Relaxed point defects in Be2GeSiN4 (I-4)

Each is one defect in a periodic cell, named by the atoms that it adds and removes. Nearby atoms may have rearranged, and its site needn't be the most stable one. Unless it was free, the lattice is the bulk crystal's, which may come from another functional.

Co in place of one Si atom (Be24CoGe12N48Si11, charge +1, atomic moments summing to 1.8 μB), loosely relaxed in r2SCAN:
96
Lattice="-6.1724 -6.1724 -4.1333 6.1724 -6.1724 -4.1333 4.1149 -4.1149 8.2666" pbc="T T T"
Be 0.001 -10.286 -6.202
N 1.089 -11.28 -5.203
N -1.09 -9.293 -5.205
N 3.04 -9.294 -5.209
Be 2.108 -10.325 -4.154
Ge 0.02 -12.35 -4.132
Ge -0.014 -8.224 -4.136
Ge 4.124 -8.232 -4.133
Be 2.062 -6.173 -4.128
N 3.076 -11.272 -3.06
N 1.124 -9.325 -3.092
N 5.185 -9.314 -3.059
N -1.063 -7.152 -3.051
N -5.181 -7.137 -3.056
N 3.061 -7.146 -3.054
N -3.055 -5.204 -3.057
N 1.062 -5.204 -3.06
N 5.178 -5.198 -3.056
Be 2.107 -12.371 -2.093
Co 0.003 -10.289 -2.061
Si 4.135 -10.293 -2.074
Be -2.102 -8.207 -2.097
Be 6.179 -8.228 -2.066
Si -4.117 -6.171 -2.071
Si 0.006 -6.175 -2.069
Si 4.121 -6.165 -2.066
Be -2.05 -4.123 -2.073
Be 2.047 -4.11 -2.074
Be 2.098 -8.215 -2.036
N 3.158 -13.349 -1.076
N 1.045 -11.369 -1.054
N 5.093 -11.352 -1.076
N -1.04 -9.21 -1.056
N 3.167 -9.223 -1.082
N -3.152 -7.231 -1.076
N 0.982 -7.242 -1.083
N 5.088 -7.224 -1.068
N -0.965 -5.118 -1.082
N 3.138 -5.109 -1.081
N 0.97 -3.114 -1.086
Ge 2.064 -14.403 -0.003
Be 4.128 -12.351 0.001
Ge 2.108 -10.271 0.016
Ge 6.175 -10.291 0.005
Be 0.03 -8.223 0.005
Be 4.129 -8.226 0.006
Ge -2.044 -6.183 -0.01
Ge 2.056 -6.168 0.001
Be 0.001 -4.115 -0.007
Be 4.068 -4.076 -0.022
Ge 2.042 -2.046 -0.009
N 5.054 -5.078 1.043
N 1.003 -13.309 1.069
N 5.115 -13.323 1.08
N 3.138 -11.378 1.086
N 7.231 -11.378 1.081
N -3.132 -9.2 1.084
N 1.005 -9.204 1.063
N 5.117 -9.201 1.082
N -0.993 -7.275 1.066
N 3.119 -7.258 1.074
N 7.238 -7.253 1.087
N 0.992 -5.089 1.071
N 3.099 -3.132 1.07
Si 6.176 -12.354 2.067
Si 2.059 -12.338 2.065
Be 0.001 -10.288 2.059
Be 4.124 -10.284 2.076
Be 8.221 -10.293 2.075
Si -2.051 -8.242 2.065
Si 2.059 -8.232 2.07
Si 6.174 -8.231 2.071
Be 0.005 -6.176 2.067
Be 4.08 -6.189 2.098
Si 2.043 -4.112 2.06
N 3.011 -5.182 3.049
N 1.085 -11.282 3.052
N 5.209 -11.293 3.066
N -1.08 -9.298 3.053
N 3.032 -9.292 3.056
N 7.143 -9.288 3.062
N 1.083 -7.176 3.053
N 5.195 -7.164 3.054
N 1.083 -3.055 3.059
Be 2.054 -10.286 4.129
Ge -0.001 -8.234 4.133
Ge 4.112 -8.233 4.137
Be 2.044 -6.182 4.136
Be 6.148 -6.183 4.139
Ge 4.069 -4.136 4.148
Be 2.054 -2.061 4.131
N 3.051 -7.144 5.205
N 5.172 -5.201 5.197
Si 4.108 -6.174 6.197
N 3.143 -5.111 7.188
Be 4.113 -4.114 8.264

Co in place of one Si atom (Be24CoGe12N48Si11, charge +3, atomic moments summing to 1.7 μB), loosely relaxed in r2SCAN:
96
Lattice="-6.1724 -6.1724 -4.1333 6.1724 -6.1724 -4.1333 4.1149 -4.1149 8.2666" pbc="T T T"
Be -0.001 -10.286 -6.215
N 1.093 -11.283 -5.214
N -1.09 -9.292 -5.216
N 3.022 -9.289 -5.197
Ge 0.043 -12.384 -4.169
Be 2.108 -10.343 -4.178
Be -2.104 -10.228 -4.179
Ge -0.035 -8.192 -4.171
Ge 4.12 -8.229 -4.13
Be 2.062 -6.171 -4.13
N -1.053 -11.263 -3.067
N 3.058 -11.271 -3.064
N 1.064 -9.314 -3.069
N 5.177 -9.315 -3.058
N -5.179 -7.146 -3.055
N 3.053 -7.145 -3.053
N -3.05 -5.2 -3.059
N 1.068 -5.204 -3.055
N 5.176 -5.2 -3.058
N -1.056 -7.148 -3.047
Be 2.111 -12.391 -2.124
Co 0.005 -10.289 -2.073
Si 4.128 -10.295 -2.074
Be -2.108 -8.186 -2.128
Be 6.182 -8.241 -2.074
Si -4.108 -6.177 -2.085
Si 0.01 -6.166 -2.059
Si 4.12 -6.165 -2.07
Be -2.054 -4.125 -2.068
Be 2.042 -4.112 -2.066
Be 2.106 -8.182 -2.012
N 3.144 -13.342 -1.084
N 5.088 -11.353 -1.081
N 0.973 -11.344 -1.072
N -0.965 -9.241 -1.078
N 3.146 -9.226 -1.088
N -3.137 -7.241 -1.083
N 0.986 -7.236 -1.071
N 5.079 -7.233 -1.07
N -0.967 -5.112 -1.078
N 3.153 -5.109 -1.069
N 0.976 -3.122 -1.081
Be 4.123 -12.349 -0.007
Ge 6.175 -10.293 -0.002
Ge 2.099 -10.248 0.031
Be 4.128 -8.223 0.014
Ge -2.042 -6.179 -0.013
Ge 2.065 -6.159 0.014
Be 0 -4.113 0.002
Ge 2.043 -2.045 -0.011
Be 0.064 -8.179 0.052
N 0.999 -13.312 1.062
N 5.11 -13.317 1.076
N 3.12 -11.38 1.067
N 7.234 -11.379 1.076
N -3.115 -9.197 1.067
N 0.999 -9.197 1.076
N 5.113 -9.204 1.076
N -0.993 -7.273 1.062
N 3.127 -7.257 1.08
N 7.237 -7.262 1.083
N 0.997 -5.085 1.077
N 3.12 -3.137 1.069
Si 6.173 -12.352 2.061
Si 2.046 -12.337 2.058
Be -0.002 -10.286 2.078
Be 4.12 -10.27 2.066
Be 8.217 -10.304 2.076
Si -2.048 -8.237 2.068
Si 2.063 -8.225 2.083
Si 6.171 -8.242 2.073
Be 0.012 -6.161 2.076
Be 4.074 -6.221 2.125
Si 2.051 -4.108 2.061
N 3.033 -5.179 3.044
N 1.087 -11.282 3.054
N 5.209 -11.284 3.058
N -1.084 -9.293 3.056
N 3.036 -9.295 3.056
N 7.148 -9.295 3.056
N 1.084 -7.17 3.056
N 5.196 -7.169 3.06
N 1.088 -3.056 3.057
Be 2.043 -10.28 4.125
Be 10.283 -10.287 4.131
Ge -0.003 -8.231 4.136
Ge 4.108 -8.241 4.148
Ge 8.235 -8.238 4.127
Be 2.043 -6.186 4.15
Be 2.065 -2.07 4.118
Be 6.115 -6.223 4.181
Ge 4.076 -4.159 4.169
N 3.05 -7.145 5.211
N 5.18 -5.207 5.212
Si 4.103 -6.182 6.212
N 3.141 -5.111 7.19

Co in place of one Si atom (Be24CoGe12N48Si11, charge -3, atomic moments summing to 2 μB), loosely relaxed in r2SCAN:
96
Lattice="-6.1724 -6.1724 -4.1333 6.1724 -6.1724 -4.1333 4.1149 -4.1149 8.2666" pbc="T T T"
Be -0.001 -10.279 -6.179
N 3.064 -9.286 -5.252
N 1.069 -11.273 -5.203
N -1.074 -9.289 -5.195
Be 2.061 -10.261 -4.121
Ge 0.045 -8.256 -4.099
Ge 4.109 -8.229 -4.138
Be -2.052 -6.184 -4.135
N 3.069 -11.265 -3.061
N 5.171 -9.326 -3.066
N 1.238 -9.205 -3.147
N -5.178 -7.139 -3.061
N -1.058 -7.132 -3.074
N 3.084 -7.111 -3.078
N -3.062 -5.203 -3.056
N 1.052 -5.205 -3.062
N 5.193 -5.193 -3.054
Si 4.103 -10.291 -2.063
Be 2.052 -8.246 -2.083
Be 6.166 -8.227 -2.067
Si -4.138 -6.155 -2.052
Si 0.001 -6.189 -2.069
Si 4.13 -6.17 -2.07
Be -2.05 -4.116 -2.074
Be 2.057 -4.132 -2.065
Be 2.065 -12.357 -2.036
Co -0.019 -10.296 -2.049
Be -2.064 -8.211 -2.042
N 3.187 -13.374 -1.06
N 5.093 -11.339 -1.067
N 3.152 -9.234 -1.072
N 5.093 -7.253 -1.106
N -3.181 -7.2 -1.069
N 0.981 -7.222 -1.076
N -0.972 -5.122 -1.081
N 3.12 -5.121 -1.108
N 0.961 -3.12 -1.078
N 1.096 -11.556 -0.977
N -1.095 -9.001 -0.982
Ge -1.978 -10.266 -0.082
Ge 2.006 -10.329 -0.056
Ge 2.064 -14.388 0.007
Be 0.028 -12.349 -0.01
Be 4.11 -12.337 0.011
Ge 6.177 -10.273 0
Be -4.11 -8.232 0.008
Be -0.022 -8.224 -0.014
Be 4.108 -8.24 -0.013
Ge -2.057 -6.187 0.006
Ge 2.07 -6.181 -0.003
Ge 6.132 -6.149 0.035
Be -0.002 -4.123 -0.006
Be 4.112 -4.144 0.006
Ge 2.056 -2.06 -0.003
N 4.929 -5.208 0.98
N 5.123 -13.313 1.081
N 3.135 -11.365 1.103
N 7.239 -11.366 1.069
N -3.117 -9.221 1.09
N 0.98 -9.223 1.076
N 5.118 -9.192 1.076
N 3.088 -7.301 1.07
N 7.233 -7.268 1.065
N -0.992 -7.226 1.122
N 1.003 -5.086 1.075
N 3.103 -3.137 1.072
Be 4.118 -6.165 2.048
Si 2.079 -12.345 2.075
Si 6.179 -12.331 2.066
Be 0.005 -10.302 2.053
Be 4.115 -10.297 2.064
Be 8.249 -10.273 2.06
Si -2.051 -8.253 2.059
Si 2.038 -8.259 2.053
Si 6.178 -8.215 2.066
Be -0.001 -6.165 2.08
Si 2.068 -4.116 2.069
N 5.21 -11.265 3.033
N 1.087 -3.051 3.049
N 1.087 -11.29 3.06
N -1.071 -9.306 3.058
N 3.017 -9.295 3.059
N 7.151 -9.277 3.058
N 1.088 -7.176 3.058
N 5.194 -7.186 3.059
N 3.014 -5.177 3.06
Be -2.055 -10.285 4.13
Be 6.177 -10.284 4.122
Ge -0.002 -8.23 4.131
Ge 4.115 -8.236 4.12
Be 2.069 -6.16 4.124
N 3.061 -7.146 5.203
N 5.182 -5.205 5.214
N 7.178 -7.18 5.26
Si 4.121 -6.162 6.186
N 3.149 -5.114 7.189

Co in place of one Si atom (Be24CoGe12N48Si11, charge -2, atomic moments summing to 2.7 μB), loosely relaxed in r2SCAN:
96
Lattice="-6.1724 -6.1724 -4.1333 6.1724 -6.1724 -4.1333 4.1149 -4.1149 8.2666" pbc="T T T"
Be 0.003 -10.282 -6.184
N 3.064 -9.287 -5.25
N 1.076 -11.278 -5.209
N -1.075 -9.292 -5.199
Be 2.052 -14.393 -4.124
Be 2.063 -10.262 -4.135
Ge 0.043 -8.246 -4.119
Ge 4.113 -8.231 -4.139
Be -2.05 -6.186 -4.133
N 1.215 -9.216 -3.155
N 3.061 -11.261 -3.059
N 5.172 -9.326 -3.064
N -5.175 -7.142 -3.062
N -1.058 -7.145 -3.068
N 3.08 -7.119 -3.077
N -3.056 -5.207 -3.057
N 1.053 -5.207 -3.063
N 5.189 -5.195 -3.057
Co 0 -10.29 -2.068
Si 4.105 -10.29 -2.065
Be 2.06 -8.236 -2.096
Be 6.168 -8.23 -2.071
Si -4.13 -6.162 -2.058
Si 0 -6.189 -2.072
Si 4.128 -6.173 -2.071
Be -2.047 -4.116 -2.077
Be 2.055 -4.129 -2.068
Be 2.055 -12.344 -2.038
Be -2.055 -8.229 -2.041
N 3.174 -13.361 -1.056
N 5.092 -11.339 -1.069
N 3.145 -9.235 -1.072
N 5.091 -7.255 -1.107
N -3.17 -7.208 -1.068
N 0.972 -7.233 -1.078
N -0.97 -5.123 -1.081
N 3.119 -5.124 -1.107
N 0.964 -3.117 -1.079
N 1.073 -11.501 -0.979
N -1.077 -9.077 -0.982
Ge 2.062 -14.392 0.01
Be 0.028 -12.352 0.003
Be 4.118 -12.341 0.013
Ge -2.042 -10.253 -0.017
Ge 2.043 -10.328 -0.016
Ge 6.176 -10.275 0.001
Be -0.026 -8.231 -0.002
Be 4.109 -8.238 -0.014
Ge -2.059 -6.179 0.008
Ge 2.061 -6.183 -0.007
Ge 6.137 -6.156 0.015
Be -0.002 -4.122 -0.004
Be 4.113 -4.144 -0.002
Ge 2.058 -2.062 0
N 4.959 -5.193 0.98
N 1.004 -13.343 1.117
N 5.125 -13.315 1.079
N 3.142 -11.372 1.104
N 7.239 -11.366 1.069
N -3.134 -9.2 1.104
N 0.989 -9.219 1.074
N 5.118 -9.19 1.074
N 3.091 -7.292 1.067
N 7.23 -7.256 1.071
N -0.997 -7.234 1.112
N 1.003 -5.088 1.076
N 3.11 -3.142 1.072
Be 4.111 -6.174 2.036
Si 2.078 -12.35 2.076
Si 6.18 -12.334 2.065
Be 0.004 -10.299 2.054
Be 4.122 -10.291 2.065
Be 8.236 -10.275 2.068
Si 2.044 -8.252 2.055
Si -2.054 -8.238 2.072
Si 6.176 -8.214 2.066
Be -0.001 -6.167 2.075
Si 2.068 -4.117 2.066
N 5.212 -11.261 3.031
N 1.088 -11.292 3.057
N -1.074 -9.3 3.057
N 3.022 -9.294 3.058
N 7.147 -9.275 3.06
N 1.089 -7.176 3.056
N 5.197 -7.176 3.059
N 3.026 -5.174 3.062
N 1.089 -3.054 3.051
Be -2.054 -10.287 4.132
Be 6.177 -10.284 4.124
Ge 0.003 -8.233 4.134
Ge 4.117 -8.234 4.123
Be 2.068 -6.165 4.126
N 3.061 -7.146 5.202
N 5.173 -5.201 5.206
Si 4.118 -6.166 6.188
N 3.149 -5.113 7.188

Co in place of one Si atom (Be24CoGe12N48Si11, atomic moments summing to 0.9 μB), loosely relaxed in r2SCAN:
96
Lattice="-6.1724 -6.1724 -4.1333 6.1724 -6.1724 -4.1333 4.1149 -4.1149 8.2666" pbc="T T T"
Be 0.001 -10.285 -6.194
N 1.081 -11.284 -5.205
N -1.083 -9.285 -5.204
N 3.027 -9.286 -5.208
Be -2.052 -10.272 -4.13
Be 2.055 -10.3 -4.129
Ge -0.011 -8.205 -4.135
Ge 4.116 -8.23 -4.134
Be -6.168 -6.175 -4.136
N 3.053 -11.264 -3.055
N 1.09 -9.259 -3.083
N 5.172 -9.32 -3.058
N -5.175 -7.144 -3.059
N -1.069 -7.123 -3.061
N 3.058 -7.14 -3.057
N -3.059 -5.196 -3.058
N 1.061 -5.204 -3.055
N 5.182 -5.204 -3.055
Be 2.076 -12.382 -2.076
Si 4.112 -10.291 -2.067
Be -2.072 -8.194 -2.079
Be 2.056 -8.215 -2.053
Be 6.174 -8.236 -2.071
Si -4.121 -6.165 -2.07
Si 0 -6.168 -2.063
Si 4.123 -6.174 -2.065
Be -2.058 -4.116 -2.067
Be 2.058 -4.117 -2.065
Co 0.004 -10.289 -2.033
N 3.162 -13.361 -1.073
N 1.021 -11.464 -1.057
N 5.088 -11.347 -1.076
N 3.136 -9.232 -1.079
N -1.016 -9.117 -1.06
N -3.158 -7.218 -1.075
N 0.978 -7.22 -1.072
N 5.088 -7.246 -1.083
N -0.973 -5.11 -1.074
N 3.152 -5.115 -1.073
N 0.972 -3.117 -1.08
Ge 2.065 -14.406 0.001
Be 4.118 -12.348 -0.001
Ge -2.043 -10.279 -0.012
Ge 2.05 -10.302 -0.011
Ge 6.175 -10.287 -0.003
Be 0.011 -8.203 0.003
Be 4.114 -8.238 -0.003
Ge -2.059 -6.173 0
Ge 2.064 -6.167 0.005
Ge 6.186 -6.196 -0.002
Be 0 -4.114 0
Ge 2.057 -2.056 -0.003
N 1.002 -13.332 1.086
N 5.114 -13.317 1.078
N 3.119 -11.378 1.075
N 7.234 -11.376 1.073
N -3.111 -9.204 1.074
N 0.994 -9.204 1.064
N 5.114 -9.203 1.073
N 3.118 -7.265 1.074
N 7.242 -7.28 1.073
N -0.994 -7.249 1.083
N 1.004 -5.082 1.077
N 5.084 -5.142 1.051
N 3.12 -3.137 1.075
Si 2.059 -12.347 2.065
Si 6.171 -12.341 2.066
Be 0.004 -10.292 2.059
Be 4.114 -10.283 2.059
Be 8.236 -10.292 2.062
Si -2.046 -8.239 2.062
Si 2.056 -8.236 2.06
Si 6.176 -8.24 2.068
Be 0.004 -6.167 2.068
Be 4.121 -6.192 2.08
Si 2.065 -4.113 2.066
N 5.2 -11.273 3.048
N 1.087 -11.286 3.053
N -1.077 -9.297 3.054
N 3.025 -9.292 3.053
N 7.152 -9.295 3.058
N 1.089 -7.171 3.052
N 5.199 -7.187 3.059
N 3.04 -5.175 3.053
N 1.091 -3.058 3.054
Be 2.052 -10.281 4.128
Be 6.176 -10.286 4.132
Ge 0 -8.228 4.13
Ge 4.111 -8.24 4.134
Be 2.063 -6.172 4.131
Be 6.167 -6.206 4.137
Be 2.062 -2.065 4.129
N 3.056 -7.146 5.207
N 5.182 -5.206 5.198
Si 4.117 -6.172 6.194
N 3.146 -5.115 7.188

Co in place of one Si atom (Be24CoGe12N48Si11, charge +2, atomic moments summing to 0.9 μB), loosely relaxed in r2SCAN:
96
Lattice="-6.1724 -6.1724 -4.1333 6.1724 -6.1724 -4.1333 4.1149 -4.1149 8.2666" pbc="T T T"
Be 0.004 -10.289 -6.215
N 1.094 -11.292 -5.219
N -1.085 -9.289 -5.22
N 3.028 -9.294 -5.204
Ge 0.035 -12.372 -4.159
Be 2.092 -10.337 -4.175
Be -2.082 -10.241 -4.174
Ge -0.024 -8.207 -4.161
Ge -4.118 -8.225 -4.146
Ge 4.119 -8.232 -4.133
Be 2.065 -6.173 -4.132
N 3.059 -11.271 -3.068
N 1.091 -9.314 -3.07
N 5.178 -9.319 -3.059
N -5.173 -7.15 -3.061
N -1.053 -7.144 -3.059
N 3.057 -7.147 -3.054
N -3.049 -5.203 -3.064
N 1.07 -5.207 -3.057
N 5.179 -5.203 -3.06
Be 2.096 -12.385 -2.118
Co 0.008 -10.291 -2.077
Si 4.125 -10.296 -2.076
Be -2.081 -8.201 -2.118
Be 6.183 -8.241 -2.076
Si -4.105 -6.179 -2.086
Si 0.01 -6.171 -2.065
Si 4.121 -6.167 -2.072
Be -2.052 -4.127 -2.072
Be 2.05 -4.113 -2.07
Be 2.09 -8.194 -2.027
N 3.147 -13.346 -1.088
N 0.999 -11.356 -1.084
N 5.088 -11.354 -1.083
N -0.988 -9.23 -1.086
N 3.144 -9.229 -1.087
N -3.137 -7.243 -1.087
N 0.982 -7.236 -1.072
N 5.082 -7.234 -1.073
N -0.965 -5.115 -1.08
N 3.153 -5.11 -1.074
N 0.978 -3.125 -1.08
Be 4.123 -12.351 -0.01
Ge 2.084 -10.257 0.026
Ge 6.178 -10.296 -0.005
Be 0.049 -8.201 0.033
Be 4.125 -8.227 0.009
Ge -2.046 -6.182 -0.017
Ge 2.066 -6.165 0.007
Be 0.005 -4.117 -0.001
N 1.005 -13.313 1.059
N 5.113 -13.319 1.072
N 3.123 -11.378 1.065
N 7.237 -11.379 1.074
N -3.112 -9.203 1.065
N 1.001 -9.194 1.076
N 5.116 -9.207 1.072
N -0.993 -7.273 1.06
N 3.126 -7.259 1.077
N 7.238 -7.268 1.072
N 1.001 -5.088 1.075
N 5.094 -5.095 1.065
N 3.125 -3.143 1.066
Si 6.178 -12.355 2.059
Si 2.055 -12.339 2.056
Be 0.003 -10.288 2.072
Be 4.121 -10.276 2.064
Be 8.227 -10.303 2.07
Si -2.048 -8.242 2.064
Si 2.065 -8.227 2.078
Si 6.176 -8.242 2.068
Be 0.011 -6.168 2.069
Be 4.096 -6.212 2.11
Si 2.058 -4.113 2.06
N 1.091 -11.284 3.05
N 3.04 -5.18 3.046
N 5.212 -11.289 3.057
N -1.08 -9.295 3.053
N 3.038 -9.294 3.053
N 7.15 -9.297 3.053
N 1.089 -7.169 3.055
N 5.205 -7.175 3.059
N 1.09 -3.06 3.053
Be 2.054 -10.281 4.121
Ge 0.001 -8.232 4.131
Ge 4.115 -8.24 4.142
Ge 8.238 -8.24 4.124
Be 2.052 -6.184 4.144
Be 2.068 -2.073 4.117
Be 6.133 -6.208 4.163
Ge 4.1 -4.154 4.163
N 3.056 -7.149 5.209
N 5.184 -5.215 5.213
Si 4.111 -6.185 6.206
N 3.145 -5.117 7.188
Be 4.116 -4.119 8.262
